Relaxed structures: I4/m Ti5Se4(110) on Fm-3m YP(100)

6 cells of Ti5Se4(110) on 9 of YP(100), with [1-1-3] along [01-3]; the film is strained by +4.8% and −3.4% in the plane and −0.3% along its normal. The learned potential PET-MAD placed the film on the substrate, for up to three pairs of terminations. DFT then relaxed up to 6 Å on each side of the interface, with the rest of the substrate held and the rest of the film rigid, and the same atoms of each slab alone.

The interface (45 P, 48 Se, 60 Ti and 45 Y atoms), relaxed in r2SCAN+rVV10:
198
Lattice="4.009 8.018 0 -16.036 4.009 0 0 0 38.4" pbc="T T F"
P -6.013 2.008 6.592
P -2.004 2.008 6.592
P -14.031 6.017 6.592
P -10.022 6.017 6.592
P -6.013 6.017 6.592
P -2.004 6.017 6.592
P 2.005 6.017 6.592
P -10.022 10.026 6.592
P -6.013 10.026 6.592
Y -0.001 0.004 6.711
Y -12.028 4.013 6.711
Y -8.019 4.013 6.711
Y -4.01 4.013 6.711
Y -0.001 4.013 6.711
Y -12.028 8.022 6.711
Y -8.019 8.022 6.711
Y -4.01 8.022 6.711
Y -0.001 8.022 6.711
Y -6.014 2.006 9.438
Y -2.005 2.006 9.438
Y -14.032 6.015 9.438
Y -10.023 6.015 9.438
Y -6.014 6.015 9.438
Y -2.005 6.015 9.438
Y 2.004 6.015 9.438
Y -10.023 10.024 9.438
Y -6.014 10.024 9.438
P -0.003 0.002 9.465
P -12.03 4.011 9.465
P -8.021 4.011 9.465
P -4.012 4.011 9.465
P -0.003 4.011 9.465
P -12.03 8.02 9.465
P -8.021 8.02 9.465
P -4.012 8.02 9.465
P -0.003 8.02 9.465
Y 0 0 12.283
P -6.013 2.005 12.283
P -2.005 2.005 12.283
Y -12.027 4.009 12.283
Y -8.018 4.009 12.283
Y -4.009 4.009 12.283
Y 0 4.009 12.283
P -14.031 6.013 12.283
P -10.023 6.013 12.283
P -6.013 6.014 12.283
P -2.005 6.013 12.283
P 2.004 6.013 12.283
Y -12.027 8.018 12.283
Y -8.018 8.018 12.283
Y -4.009 8.018 12.283
Y 0 8.018 12.283
P -10.023 10.023 12.283
P -6.013 10.023 12.283
P -12.014 8.041 15.048
P -8.011 8.025 15.045
Y -6.02 1.991 15.107
Y -1.99 2.01 15.127
P -4.011 3.966 15.133
P 0.005 4 15.121
Y -14.019 6.029 15.135
Y -10.03 6.015 15.092
Y -6.022 5.989 15.056
Y -1.997 6.005 15.077
Y 2.018 6.034 15.087
P -4.007 8.026 15.086
P 0.002 8.044 15.141
Y -10.008 10.047 15.107
Y -6.019 10.018 15.13
P 0.013 0.033 15.18
P -12.016 4.015 15.183
P -8.03 3.974 15.184
Y -8.02 7.976 17.738
Y -11.987 8.128 17.749
P -6.033 5.939 17.801
Y -4.065 7.9 17.804
Y -4.005 4.071 17.872
Y 0.056 4.103 17.879
P -2.022 5.973 17.858
P 2.032 6.04 17.905
P -10.011 6.111 17.907
Y -0.021 7.897 17.898
Y -12.014 4.045 18
Y -8.037 4.036 17.972
P -13.937 6.167 18.003
P -9.994 10.004 18.029
Y -11.991 12.015 17.996
P -6.063 9.919 18.155
P -2.003 2.086 18.282
P -6.025 1.949 18.351
Ti -13.392 6.875 20.541
Ti -10.01 7.662 20.468
Ti -3.935 1.808 20.579
Se -7.854 6.29 20.593
Se -4.506 6.998 20.625
Ti -6.463 8.616 20.608
Ti -0.804 2.269 20.681
Se -14.796 4.633 20.68
Se -11.332 5.348 20.671
Se -1.211 7.491 20.708
Se 1.963 7.997 20.724
Ti -3.075 9.246 20.725
Se 0.692 4.402 21.242
Se -11.991 9.077 21.265
Se -8.59 9.834 21.341
Se -9.142 2.654 21.417
Se -2.615 3.933 21.399
Se -5.836 3.365 21.478
Ti -12.894 4.203 22.377
Ti -9.436 5.04 22.363
Ti -6.108 5.784 22.377
Ti -2.779 6.354 22.405
Ti 0.518 6.844 22.439
Ti -12.245 11.48 22.41
Ti -2.234 1.586 22.835
Ti 1.088 2.188 22.792
Ti -11.581 6.894 22.775
Ti -8.209 7.645 22.812
Ti -4.789 8.392 22.843
Ti -1.442 9.029 22.86
Ti 2.392 4.806 23.214
Ti -10.294 9.504 23.221
Ti -7.53 2.998 23.347
Ti -0.884 4.233 23.283
Ti -6.902 10.249 23.259
Ti -4.19 3.65 23.362
Se -14.527 3.918 24.294
Se -11.15 4.646 24.253
Se -7.79 5.401 24.301
Se -4.461 6.088 24.313
Se -1.147 6.681 24.347
Se 2.177 7.279 24.347
Ti -13.158 6.101 24.947
Ti -0.455 1.435 24.964
Se 0.891 3.691 25.035
Ti -9.802 6.841 24.973
Ti -6.432 7.573 25
Ti -3.077 8.245 25.005
Se -11.836 8.375 25.021
Ti 0.236 8.855 24.988
Se -8.482 9.107 25.043
Se -5.754 2.483 25.106
Se -2.413 3.092 25.082
Se -5.11 9.831 25.079
Se -0.277 0.494 27.392
Ti -5.62 1.423 27.436
Ti -2.279 2.091 27.436
Ti 1.062 2.759 27.436
Se -12.972 5.171 27.392
Se -9.631 5.839 27.392
Se -6.29 6.507 27.392
Se -2.949 7.176 27.392
Ti -11.634 7.436 27.436
Se 0.392 7.844 27.392
Ti -8.293 8.104 27.436
Ti -4.952 8.772 27.436
Se -7.597 2.942 28.178
Se -4.256 3.61 28.178
Se -0.915 4.278 28.178
Se 2.425 4.946 28.178
Se -10.27 9.624 28.178
Se -6.929 10.292 28.178
Ti -14.52 4.027 29.167
Ti -11.179 4.695 29.167
Ti -7.838 5.363 29.167
Ti -4.497 6.031 29.167
Ti -1.156 6.699 29.167
Ti 2.185 7.367 29.167
Ti -3.871 1.318 29.587
Ti -0.531 1.986 29.587
Ti -13.226 6.663 29.587
Ti -9.885 7.331 29.587
Ti -6.544 8 29.587
Ti -3.203 8.668 29.587
Ti -9.262 2.625 30.115
Ti -5.922 3.293 30.115
Ti -2.581 3.961 30.115
Ti 0.76 4.629 30.115
Ti -11.935 9.307 30.115
Ti -8.594 9.975 30.115
Se -12.836 4.366 31.115
Se -9.495 5.034 31.115
Se -6.155 5.702 31.115
Se -2.814 6.37 31.115
Se 0.527 7.038 31.115
Se -12.168 11.716 31.115
Ti -2.132 1.214 31.546
Ti -14.827 5.891 31.546
Ti -11.486 6.559 31.546
Ti -8.145 7.227 31.546
Ti -4.804 7.896 31.546
Ti -1.463 8.564 31.546
Se -7.467 2.085 31.867
Se -4.126 2.753 31.867
Se -0.785 3.422 31.867
Se -13.48 8.099 31.867
Se -10.139 8.767 31.867
Se -6.799 9.435 31.867

The strained slab of I4/m Ti5Se4(110) alone (48 Se and 60 Ti atoms), relaxed in r2SCAN+rVV10:
108
Lattice="4.009 8.018 0 -16.036 4.009 0 0 0 25.6" pbc="T T F"
Se -14.63 4.856 7.148
Se -11.289 5.524 7.148
Se -7.948 6.192 7.148
Se -4.607 6.86 7.148
Se -1.267 7.528 7.148
Se 2.074 8.196 7.148
Ti -3.93 1.712 7.468
Ti -0.59 2.38 7.468
Ti -13.285 7.057 7.468
Ti -9.944 7.725 7.468
Ti -6.603 8.394 7.468
Ti -3.262 9.062 7.468
Se -9.258 2.563 7.911
Se -5.917 3.231 7.911
Se -2.576 3.899 7.911
Se 0.765 4.567 7.911
Se -11.93 9.244 7.911
Se -8.589 9.912 7.911
Ti -12.82 4.293 8.897
Ti -9.479 4.962 8.897
Ti -6.138 5.63 8.897
Ti -2.797 6.298 8.897
Ti 0.544 6.966 8.897
Ti -12.151 11.643 8.897
Ti -2.183 1.623 9.417
Ti -14.878 6.3 9.417
Ti -11.537 6.969 9.417
Ti -8.196 7.637 9.417
Ti -4.855 8.305 9.417
Ti -1.514 8.973 9.417
Ti -7.577 2.953 9.853
Ti -4.237 3.621 9.853
Ti -0.896 4.289 9.853
Ti 2.445 4.957 9.853
Ti -10.25 9.634 9.853
Ti -6.909 10.303 9.853
Se -14.49 4.018 10.834
Se -11.149 4.686 10.834
Se -7.808 5.354 10.834
Se -4.467 6.022 10.834
Se -1.127 6.69 10.834
Se 2.214 7.359 10.834
Ti -0.428 1.512 11.527
Ti -13.123 6.189 11.527
Ti -9.783 6.857 11.527
Ti -6.442 7.525 11.527
Ti -3.101 8.194 11.527
Ti 0.24 8.862 11.527
Se -5.778 2.448 11.626
Se -2.437 3.116 11.626
Se 0.904 3.784 11.626
Se -11.792 8.462 11.626
Se -8.451 9.13 11.626
Se -5.11 9.798 11.626
Se -0.261 0.485 13.949
Se -12.956 5.162 13.949
Se -9.615 5.83 13.949
Se -6.274 6.498 13.949
Se -2.933 7.166 13.949
Se 0.407 7.835 13.949
Ti -5.604 1.414 13.993
Ti -2.263 2.082 13.993
Ti 1.077 2.75 13.993
Ti -11.618 7.427 13.993
Ti -8.277 8.095 13.993
Ti -4.936 8.763 13.993
Se -7.581 2.933 14.735
Se -4.24 3.601 14.735
Se -0.9 4.269 14.735
Se 2.441 4.937 14.735
Se -10.254 9.614 14.735
Se -6.913 10.283 14.735
Ti -14.504 4.017 15.725
Ti -11.163 4.686 15.725
Ti -7.822 5.354 15.725
Ti -4.481 6.022 15.725
Ti -1.14 6.69 15.725
Ti 2.2 7.358 15.725
Ti -3.856 1.309 16.144
Ti -0.515 1.977 16.144
Ti -13.21 6.654 16.144
Ti -9.869 7.322 16.144
Ti -6.528 7.991 16.144
Ti -3.187 8.659 16.144
Ti -9.247 2.616 16.673
Ti -5.906 3.284 16.673
Ti -2.565 3.952 16.673
Ti 0.776 4.62 16.673
Ti -11.919 9.297 16.673
Ti -8.578 9.966 16.673
Se -12.82 4.356 17.672
Se -9.48 5.025 17.672
Se -6.139 5.693 17.672
Se -2.798 6.361 17.672
Se 0.543 7.029 17.672
Se -12.152 11.706 17.672
Ti -2.116 1.205 18.103
Ti -14.811 5.882 18.103
Ti -11.47 6.55 18.103
Ti -8.129 7.218 18.103
Ti -4.788 7.886 18.103
Ti -1.448 8.555 18.103
Se -7.451 2.076 18.424
Se -4.11 2.744 18.424
Se -0.769 3.413 18.424
Se -13.464 8.09 18.424
Se -10.124 8.758 18.424
Se -6.783 9.426 18.424
